Relaxed surfaces of Zr3SnO8 (P2)

Miller indices refer to the conventional cell with roughly a = 4.8 Å, b = 5.9 Å, c = 5.2 Å, beta = 90.2°. A slab's termination, or an adsorbate's site, needn't be the most stable one. Unless it was free, the lattice is the bulk crystal's, which may come from another functional.

A (101) slab (48 O, 6 Sn and 18 Zr atoms), relaxed in r2SCAN:
72
Lattice="7.1453 0 0 0 11.408 0 0 0 25.8651" pbc="T T F"
O 5.82 2.103 7.333
O 5.106 4.851 7.585
Zr 6.796 0.451 7.65
O 4.89 8.259 7.789
O 5.227 10.948 7.988
Sn 5.17 6.496 8.533
O 0.471 9.895 8.55
Zr 5.539 3.342 8.874
O 0.272 3.93 8.925
O 7.082 7.273 9.158
Zr 5.655 9.4 9.246
O 0.32 1.262 9.293
Zr 1.899 8.564 9.331
O 3.147 6.887 9.36
O 3.074 1.366 9.503
Zr 1.824 2.964 9.669
O 3.46 4.079 9.676
O 3.374 9.766 9.748
O 5.434 5.54 10.429
O 5.54 10.996 10.764
Zr 3.519 0.129 10.946
O 5.538 2.42 10.915
O 5.558 8.241 11.018
Zr 3.374 5.702 11.052
Sn 6.978 6.672 11.165
O 1.322 8.212 11.229
Sn 6.973 0.914 11.253
O 1.345 5.32 11.373
O 1.216 2.483 11.516
O 1.429 11.095 11.457
O 3.447 4.153 12.507
O 3.558 9.899 12.6
O 3.63 1.245 12.739
O 3.688 6.94 12.666
Zr 1.584 9.545 12.823
Zr 5.052 2.94 12.876
Zr 1.424 3.841 13.042
Zr 5.1 8.644 12.989
O 6.523 6.949 13.126
O 6.464 1.236 13.199
O 6.595 4.195 13.265
O 6.705 9.857 13.358
O 1.791 8.187 14.349
O 1.578 5.391 14.408
O 1.662 11.025 14.492
O 1.685 2.508 14.637
Sn 3.179 6.618 14.612
Sn 3.175 0.968 14.7
O 4.595 2.537 14.847
Zr 6.779 11.406 14.813
Zr 6.633 5.833 14.919
O 4.615 8.124 14.951
O 4.612 5.292 15.101
O 4.718 11.244 15.436
O 6.778 4.062 16.118
Zr 1.183 8.668 16.196
O 6.693 9.783 16.19
O 7.079 7.07 16.362
O 7.005 1.183 16.506
Zr 1.108 2.86 16.534
Zr 4.497 3.696 16.62
O 2.687 6.966 16.572
O 3.071 1.569 16.708
O 2.735 9.634 16.94
Zr 4.613 9.046 16.991
Sn 4.982 0.792 17.332
O 2.536 4.191 17.315
O 4.925 5.244 17.877
O 5.263 2.555 18.076
Zr 3.356 6.155 18.215
O 5.046 10.555 18.28
O 4.332 7.807 18.532

A (010) slab (16 O, 2 Sn and 6 Zr atoms), relaxed in r2SCAN with the first 12 atoms held:
24
Lattice="4.9567 0 0 0.0784 5.2208 0 0 0 25.2439" pbc="T T F"
O 1.377 0.949 10.361
O 3.658 4.271 10.361
Sn 2.518 2.61 10.767
Zr 0 0 11.521
O 3.822 1.704 12.04
O 1.214 3.516 12.04
O 1.097 0.9 13.204
O 3.938 4.321 13.204
Zr 0.039 2.61 13.667
Zr 2.478 0 14.38
O 3.629 1.67 14.908
O 1.406 3.55 14.908
O 1.221 1.15 7.496
O 3.814 4.07 7.496
Zr 0.039 2.61 8.187
Zr 2.478 0 8.591
O 3.639 1.609 9.209
O 1.396 3.612 9.209
O 1.357 1.004 16.011
O 3.678 4.217 16.011
Sn 2.518 2.61 16.595
Zr 0 0 17.055
O 3.755 1.471 17.709
O 1.28 3.75 17.709
